Relaxed structures: amorphous Si82B18 oxynitride with 25% N

A learned potential made each cell by melting and quenching, and DFT then relaxed it at 0 K.

A cell of the glass, with its volume free (B7N15O46Si29), relaxed in r2SCAN+rVV10:
97
Lattice="11.2568 0 0 0 11.2568 0 0 0 11.2568" pbc="T T T"
N 0.944 1.632 0.087
O 3.747 8.972 0.1
N 3.222 4.683 0.233
O 7.324 6.768 0.384
N 10.756 8.904 0.439
O 0.613 4.58 0.501
O 5.811 4.569 0.545
N 8.513 4.099 0.743
O 1.998 6.95 0.804
Si 7.234 5.244 0.963
B 10.277 10.025 0.953
O 4.599 6.833 1.063
Si 3.334 7.819 1.133
N 9.935 0.047 1.151
Si 4.513 5.244 1.221
Si 8.682 3.948 2.487
O 3.097 8.309 2.614
N 7.351 5.053 2.683
O 4.597 5.006 2.839
O 8.55 2.421 3.075
O 10.011 4.679 3.058
Si 5.997 4.742 3.654
O 6.007 3.149 3.925
O 3.646 10.395 3.925
B 10.301 5.458 4.149
Si 3.454 8.781 4.082
O 9.708 6.652 4.401
Si 8.788 1.675 4.523
O 4.891 8.119 4.548
O 9.614 0.253 4.593
O 2.135 8.469 4.979
Si 3.479 0.205 5.093
O 4.542 1.377 5.055
O 11.216 4.937 5.051
O 6.118 5.448 5.124
O 1.933 0.691 5.208
O 9.722 2.772 5.248
O 6.329 10.17 5.243
Si 5.842 2.298 5.269
O 7.675 8.024 5.262
N 7.315 1.4 5.436
Si 6.142 8.567 5.521
Si 9.287 7.71 5.57
N 10.581 8.964 5.654
Si 10.846 3.66 5.944
Si 9.992 10.577 5.926
Si 1.03 8.559 6.187
Si 7.14 11.159 6.255
O 5.499 3.314 6.499
O 3.777 10.625 6.493
Si 1.169 1.078 6.603
Si 6.076 4.833 6.646
N 0.844 2.744 6.705
O 8.538 10.471 6.693
N 11.002 0.163 6.985
O 9.237 7.057 7.034
O 1.099 7.175 7.045
N 5.455 8.53 7.139
O 1.681 9.623 7.249
O 7.582 4.616 7.256
O 10.218 4.079 7.422
O 5.151 5.837 7.502
Si 4.947 10.103 7.622
O 6.149 11.208 7.568
B 2.652 10.576 7.683
O 2.17 0.653 7.822
Si 11.236 3.049 8.175
Si 4.755 7.283 8.16
B 10.762 0.379 8.44
O 3.181 7.407 8.435
Si 9.525 7.212 8.626
O 10.495 1.717 8.713
Si 1.466 7.429 8.677
Si 8.206 4.713 8.759
N 3.711 10.177 8.757
N 10.949 8.002 8.968
O 9.474 5.663 9.145
O 8.18 7.873 9.337
O 0.715 3.61 9.471
O 6.988 5.448 9.542
O 8.455 3.335 9.607
O 5.54 7.523 9.596
O 1.455 6.104 9.676
N 10.841 10.895 9.676
O 1.647 8.899 9.83
Si 7.003 6.996 10.045
Si 11.19 9.206 10.122
Si 2.996 9.818 10.227
N 3.319 2.122 10.819
B 8.903 3.329 10.894
B 2.285 1.186 11.039
Si 0.372 3.173 11
O 2.404 11.086 10.986
Si 10.728 0.727 11.134
O 10.059 2.516 11.142
B 3.344 3.366 11.102
Si 1.759 5.63 11.175

A cell of the glass, with its volume free (B6N16O47Si31), relaxed in r2SCAN+rVV10:
100
Lattice="10.5729 0 0 0 10.5729 0 0 0 10.5729" pbc="T T T"
O 0.269 0.968 0.062
B 0.537 10.203 0.089
O 4.689 9.846 0.321
Si 5.992 5.893 0.463
O 5.108 4.49 0.624
O 1.786 9.807 0.561
Si 8.28 3.152 0.665
O 4.631 1.83 0.851
N 0.594 5.234 0.896
O 8.071 8.91 0.855
Si 9.503 5.801 1.122
Si 4.954 0.362 1.53
O 8.608 1.872 1.567
N 8.375 4.526 1.718
N 6.637 6.657 1.775
Si 7.768 7.813 2.016
O 6.422 0.224 2.133
B 1.32 5.257 2.177
N 9.372 7.049 2.316
O 2.432 6.025 2.395
B 10.246 8.075 2.522
O 3.74 10.315 2.451
N 0.365 9.147 2.694
Si 9.179 1.858 3.072
O 0.177 2.259 3.116
Si 7.502 4.319 3.34
O 0.822 4.583 3.257
O 4.727 6.903 3.298
O 8.86 0.299 3.411
Si 7.328 10.266 3.396
N 7.216 8.552 3.466
O 6.005 3.594 3.602
Si 3.186 6.752 3.654
O 4.429 1.538 3.833
B 0.655 3.347 3.799
O 8.461 3.096 3.928
Si 6.253 7.084 3.886
O 2.503 8.171 3.943
Si 3.712 0.107 4.028
O 7.259 5.732 4.149
Si 1.239 9.179 4.103
O 6.802 0.631 4.59
Si 5.019 2.794 4.644
N 2.123 0.035 4.672
O 4.78 9.755 4.813
O 3.586 3.498 4.955
O 0.999 3.21 5.109
O 3.101 5.971 5.062
O 0.199 8.648 5.286
N 5.763 7.444 5.601
O 10.539 0.912 5.876
Si 2.35 3.308 5.964
Si 6.804 0.962 6.144
Si 5.421 9.04 6.114
Si 1.522 0.578 6.189
N 5.597 2.183 6.203
O 5.306 4.685 6.467
O 8.143 1.717 6.646
Si 2.778 6.048 6.627
Si 5.524 6.276 6.803
O 1.727 7.203 6.838
Si 0.583 8.319 6.818
N 6.71 9.947 6.9
N 2.426 1.89 6.954
O 2.298 4.547 7.01
Si 9.503 1.018 7.097
O 4.183 9.222 7.152
N 1.437 9.765 7.289
Si 5.571 3.361 7.444
O 9.08 10.098 7.559
O 6.799 6.405 7.75
N 4.056 6.525 7.665
O 10.033 7.509 7.7
B 7.833 9.537 7.783
O 7.024 3.738 8.049
O 9.094 5.309 8.029
Si 2.944 9.66 8.01
O 10.271 1.807 8.246
B 10.101 6.204 8.222
Si 7.569 5.2 8.475
Si 2.932 2.148 8.654
N 4.546 2.925 8.838
O 0.647 5.725 8.805
O 7.817 8.706 8.878
N 3.066 0.438 9.082
Si 3.767 6.857 9.288
O 3.075 8.491 9.314
N 1.676 3.145 9.581
Si 0.153 2.289 9.709
Si 1.43 4.905 9.954
O 7.184 5.379 10.02
O 2.822 5.751 9.971
Si 8.88 8.431 10.102
O 10.271 9.27 10.115
O 9.525 3.29 10.183
O 5.079 6.96 10.177
O 9.236 6.817 10.337
Si 3.178 9.897 10.379
O 6.889 2.734 10.502
Si 5.284 3.019 10.492

A cell of the glass, with its volume free (B7N15O46Si29), relaxed in r2SCAN+rVV10:
97
Lattice="10.4527 0 0 0 10.4527 0 0 0 10.4527" pbc="T T T"
Si 6.849 1.827 0.017
O 8.772 5.683 0.025
Si 2.751 0.919 0.124
O 7.946 0.617 0.157
O 2.118 2.434 0.313
O 3.415 6.692 0.291
Si 8.724 4.14 0.602
N 10.33 3.526 0.725
Si 8.789 9.819 0.774
O 5.942 5.212 1.013
O 0.984 6.535 1.335
N 3.736 0.556 1.464
O 6.087 2.031 1.491
O 5.22 8.219 1.48
O 7.775 8.764 1.459
Si 3.886 7.329 1.692
O 9.845 10.435 1.844
O 8.453 3.828 2.198
N 2.588 8.325 2.273
Si 6.587 8.212 2.392
B 3.223 1.509 2.511
Si 10.03 3.462 2.516
Si 5.77 5.468 2.59
O 4.272 6.125 2.729
Si 1.216 7.37 2.732
Si 3.005 9.918 2.658
O 6.817 6.688 2.923
N 2.042 0.845 3.005
Si 5.717 2.447 3.029
O 10.29 8.166 3.055
N 3.971 2.377 3.334
Si 9.868 9.727 3.299
O 10.352 2.176 3.421
N 6.018 4.106 3.597
O 10.339 4.63 3.636
N 6.248 9.26 3.693
O 8.396 10.158 3.833
B 7.06 10.427 3.856
O 1.72 6.514 4.017
O 3.906 9.814 4.023
N 6.561 1.345 4.104
Si 1.062 1.367 4.278
B 4.961 9.03 4.345
N 0.378 10.249 4.615
B 3.511 2.232 4.749
Si 9.611 4.767 5.095
O 8.062 5.155 5.061
Si 6.58 4.536 5.183
O 4.761 7.993 5.192
N 2.125 2.274 5.345
O 4.491 1.987 5.645
Si 1.493 6.169 5.586
Si 6.09 1.757 5.688
B 9.906 9.996 5.685
O 10.357 5.994 5.825
O 5.639 5.64 5.922
O 9.825 3.41 6.009
O 6.695 3.203 6.122
O 9.406 8.757 6.078
O 2.194 4.82 6.176
O 9.479 0.682 6.305
Si 5.445 7.172 6.427
O 1.964 7.442 6.452
O 6.89 7.896 6.641
O 6.299 0.574 6.76
Si 2.17 3.305 6.85
Si 8.292 8.391 7.237
O 3.613 3.164 7.603
Si 9.796 3.279 7.641
N 4.408 7.466 7.783
Si 2.675 7.844 7.821
Si 9.357 0.461 7.895
O 3.186 9.414 7.973
B 6 0.407 8.107
O 9.06 4.62 8.138
B 4.484 8.91 8.111
O 8.198 9.784 8.129
N 0.968 3.145 8.179
O 8.784 7.213 8.232
O 9.05 1.983 8.344
O 0.318 10.212 8.304
O 5.558 9.622 8.493
Si 4.454 2.454 8.801
O 6.697 5.62 8.92
Si 8.328 5.834 8.908
N 5.97 1.571 8.976
O 3.497 1.209 9.188
N 1.532 7.707 9.17
Si 0.742 9.227 9.54
O 4.782 3.763 9.715
O 1.733 4.997 9.806
Si 1.165 3.486 9.974
Si 6.162 4.535 10.031
N 7.457 3.404 10.209
O 9.763 8.955 10.265
Si 1.838 6.49 10.385
O 1.679 10.172 10.448

A cell of the glass, with its volume free (B6N16O47Si31), relaxed in r2SCAN+rVV10:
100
Lattice="10.9789 0 0 0 10.9789 0 0 0 10.9789" pbc="T T T"
N 4.536 9.264 0.007
O 3.323 6.868 0.054
O 1.922 0.768 0.173
O 10.447 6.917 0.214
O 3.831 2.17 0.27
O 1.628 8.717 0.302
O 10.055 9.463 0.268
O 8.029 0.324 0.606
O 7.939 6.199 1.052
O 3.866 4.625 1.214
O 5.754 7.177 1.209
O 1.395 5.576 1.323
Si 2.969 5.963 1.32
Si 9.532 6.375 1.425
Si 3.366 3.132 1.493
Si 5.278 8.716 1.461
Si 1.255 1.336 1.58
N 1.617 3.006 1.601
O 10.627 1.229 1.77
B 6.879 6.675 1.778
N 9.937 4.715 1.951
O 6.537 9.58 2.02
Si 0.671 4.376 2.131
Si 7.474 10.841 2.117
O 6.671 1.187 2.561
N 9.5 7.508 2.73
O 4.278 8.838 2.73
O 3.16 6.561 2.8
N 4.03 2.541 2.948
O 7.09 3.952 2.864
N 1.949 0.534 3.036
N 8.911 10.562 3.001
Si 8.755 4.174 3.134
Si 9.742 1.113 3.158
O 6.927 6.752 3.159
Si 7.061 2.432 3.526
N 8.812 2.475 3.569
Si 9.582 9.024 3.572
O 0.937 4.409 3.737
Si 3.74 7.719 3.749
Si 3.241 1.28 3.824
Si 8.359 6.915 3.92
N 0.196 9.251 4.219
O 8.791 5.366 4.299
Si 0.939 10.802 4.288
O 10.743 0.927 4.385
Si 4.551 3.25 4.435
O 4.264 0.266 4.533
O 4.565 4.821 4.544
O 2.6 8.392 4.646
O 0.705 6.516 4.838
O 4.8 7.114 4.803
N 8.454 8.409 4.778
N 5.961 2.346 4.885
B 1.012 5.164 4.875
O 6.767 10.732 5.047
B 5.245 5.88 5.124
Si 1.105 8.052 5.14
O 3.146 2.549 5.177
Si 5.533 0.724 5.473
O 1.7 0.028 5.698
Si 7.484 9.427 5.75
O 1.399 4.523 6.003
O 6.285 5.648 5.97
O 6.291 8.569 6.371
Si 2.343 3.329 6.612
O 1.09 8.314 6.734
O 8.348 10.09 6.938
O 5.03 0.615 7.011
O 10.354 0.656 7.024
Si 0.976 0.617 7.061
O 1.414 2.141 7.189
O 7.997 1.784 7.455
N 3.476 3.834 7.581
Si 6.604 5.618 7.583
Si 8.916 0.431 7.676
B 6.256 8.175 7.676
O 7.727 4.458 7.868
B 4.707 3.954 8.13
O 7.027 7.096 8.052
Si 1.377 8.905 8.202
O 1.382 10.526 8.193
N 5.602 2.807 8.406
Si 7.296 2.978 8.368
O 5.279 5.219 8.384
O 5.447 8.877 8.499
Si 4.986 1.221 8.558
O 2.756 8.452 8.94
O 0.151 8.365 9.128
N 8.893 0.162 9.347
O 3.498 0.974 9.255
N 6.066 0.355 9.605
O 7.771 2.591 9.916
Si 5.911 9.581 9.885
Si 7.577 1.002 10.102
N 7.361 8.962 10.419
B 3.071 1.281 10.524
Si 3.093 8.393 10.532
Si 8.703 9.86 10.462
Si 0.134 8.328 10.747

A cell of the glass, with its volume free (B7N15O46Si29), relaxed in r2SCAN+rVV10:
97
Lattice="11.0439 0 0 0 11.0439 0 0 0 11.0439" pbc="T T T"
Si 7.732 7.333 0.042
O 0.688 4.019 0.065
Si 4.421 4.672 0.064
O 2.283 10.179 0.278
O 8.155 0.481 0.407
Si 10.298 3.484 0.548
N 7.459 8.989 0.516
O 0.782 7.264 0.733
O 10.336 1.896 0.795
O 5.805 4.665 0.954
O 3.327 5.434 0.979
Si 9.139 1.085 1.524
N 7.156 6.995 1.636
Si 2.695 10.176 1.819
O 9.64 4.115 1.908
B 7.487 8.409 1.889
O 4.169 10.783 2.076
Si 6.313 5.627 2.173
Si 1.295 7.657 2.232
O 2.607 8.623 2.228
N 8.138 2.216 2.394
B 8.419 3.629 2.36
O 9.883 11.018 2.448
Si 3.397 5.569 2.6
O 1.533 10.942 2.671
O 4.929 6.149 2.92
N 7.502 4.623 2.967
O 2.007 6.36 2.974
N 11.035 8.593 2.998
N 8.088 8.83 3.2
Si 0.126 10.376 3.243
O 3.441 4.113 3.318
Si 4.999 0.249 3.384
N 5.246 1.958 3.437
N 6.711 10.997 3.469
Si 6.979 1.681 3.577
O 9.445 6.378 3.643
Si 9.563 7.996 3.729
B 7.7 10.033 3.946
Si 4.472 3.257 4.243
Si 8.392 5.322 4.241
O 4.148 10.695 4.626
O 5.638 4.171 4.9
N 11.004 10.774 4.896
O 7.513 2.284 4.972
O 8.334 10.341 5.158
O 3.609 2.811 5.544
N 9.786 8.228 5.451
Si 6.96 3.64 5.724
N 8.147 4.846 5.752
Si 9.786 9.911 5.801
B 10.714 7.419 6.102
Si 3.752 10.636 6.174
Si 0.647 0.333 6.369
O 2.276 0.27 6.394
O 1.472 3.811 6.575
O 0.506 6.74 6.666
O 3.611 9.096 6.683
Si 3.07 3.703 6.779
O 0.228 1.814 6.865
O 4.993 0.17 7.084
O 6.35 3.029 7.098
O 3.711 5.184 7.074
B 0.641 3.031 7.332
N 10.581 10.289 7.279
O 3.338 2.881 8.135
Si 3.408 8.921 8.284
Si 6.58 2.684 8.642
O 0.283 3.461 8.582
Si 3.578 5.797 8.59
O 3.323 7.378 8.604
O 2.116 9.782 8.71
Si 5.441 11.013 8.666
O 8.142 2.265 9.047
Si 10.546 9.917 8.963
O 4.549 9.728 9.136
N 5.386 1.6 9.245
O 6.859 10.559 9.249
O 2.338 5.063 9.326
N 6.968 4.176 9.43
Si 3.83 2.235 9.514
O 10.989 5.954 9.541
O 0.089 8.482 9.476
Si 0.822 4.625 9.586
N 4.863 5.43 9.637
B 6.331 5.428 9.603
O 9.088 9.824 9.584
B 8.237 3.514 9.678
O 0.302 0.066 9.753
O 2.752 1.1 9.795
O 7.025 6.599 9.85
Si 1.878 10.829 9.927
O 9.224 3.94 10.469
Si 10.838 7.254 10.47
Si 7.854 10.265 10.497
O 3.888 3.176 10.82
O 9.331 7.177 11.025

A cell of the glass, with its volume free (B6N16O47Si31), relaxed in r2SCAN+rVV10:
100
Lattice="10.9147 0 0 0 10.9147 0 0 0 10.9147" pbc="T T T"
O 2.452 10.168 0.094
O 9.161 3.645 0.175
O 1.517 7.745 0.185
O 4.82 10.182 0.304
O 2.584 1.808 0.458
O 10.788 9.652 0.513
N 6.351 7.81 0.748
O 8.647 10.841 0.752
Si 7.954 7.337 0.94
Si 4.062 2.217 0.989
Si 2.798 7.103 0.993
Si 1.218 2.419 1.055
O 6.585 2.776 1.419
O 4.106 3.839 1.378
Si 9.581 9.768 1.626
Si 9.091 4.283 1.708
N 8.497 5.857 1.695
O 0.175 1.407 1.762
O 3.423 8.342 1.829
O 2.625 5.888 2.087
N 8.817 8.331 2.121
O 10.615 4.223 2.311
B 7.297 2.425 2.531
N 1.837 3.196 2.503
Si 3.155 4.433 2.537
N 4.167 1.467 2.57
O 8.427 3.146 2.744
O 5.416 9.983 2.861
B 10.668 0.912 3.007
O 10.08 10.599 2.96
Si 8.909 6.861 3.126
Si 4.274 8.831 3.116
B 0.723 4.015 3.161
O 6.821 1.398 3.334
Si 5.402 0.596 3.433
Si 3.01 2.189 3.605
O 4.96 7.487 3.654
O 7.475 6.596 3.909
N 10.195 6.506 4.019
O 10.837 1.606 4.202
N 3.536 3.769 4.172
O 3.263 9.444 4.255
N 0.999 4.555 4.424
Si 6.229 7.248 4.614
N 2.343 1.121 4.749
O 4.85 0.454 4.993
Si 10.598 5.423 5.154
O 6.729 8.697 5.178
Si 3.344 10.726 5.26
Si 2.37 4.182 5.413
Si 0.864 1.545 5.585
O 5.665 6.281 5.762
O 9.539 4.349 5.87
O 8.75 10.339 5.949
O 9.101 7.783 6.038
Si 7.99 8.938 6.142
N 1.395 3.004 6.44
N 3.082 5.377 6.441
O 9.089 1.85 6.452
O 0.666 8.782 6.546
N 0.393 6.15 6.583
N 0.31 0.441 6.815
Si 10.509 7.619 6.827
O 2.802 10.31 6.756
Si 4.704 5.764 6.925
Si 9.486 0.396 7.031
Si 9.251 3.319 7.085
Si 1.273 10.033 7.361
Si 1.776 5.823 7.515
O 7.354 8.912 7.637
B 0.891 3.47 7.742
O 5.544 4.598 7.67
O 7.867 3.566 7.846
O 4.667 6.908 8.096
N 10.473 3.213 8.329
O 1.61 4.459 8.406
O 10.017 7.687 8.367
Si 6.916 4.65 8.53
O 2.171 7.047 8.492
O 7.81 6.013 8.606
B 7.735 9.787 8.574
N 8.86 10.778 8.571
O 1.099 9.679 8.958
Si 3.605 7.317 9.218
Si 9.174 6.651 9.262
O 3.878 8.888 9.549
O 10.222 5.505 9.718
N 7.002 9.988 9.784
Si 10.337 3.907 9.947
O 6.525 4.158 10.027
Si 8.178 0.265 10.145
O 7.606 1.758 10.088
O 8.757 7.59 10.471
O 5.02 2.01 10.621
Si 1.153 9.274 10.563
B 3.673 9.793 10.6
Si 6.492 2.714 10.726
O 3.696 6.548 10.655
O 0.708 3.353 10.774
Si 6.059 9.171 10.874
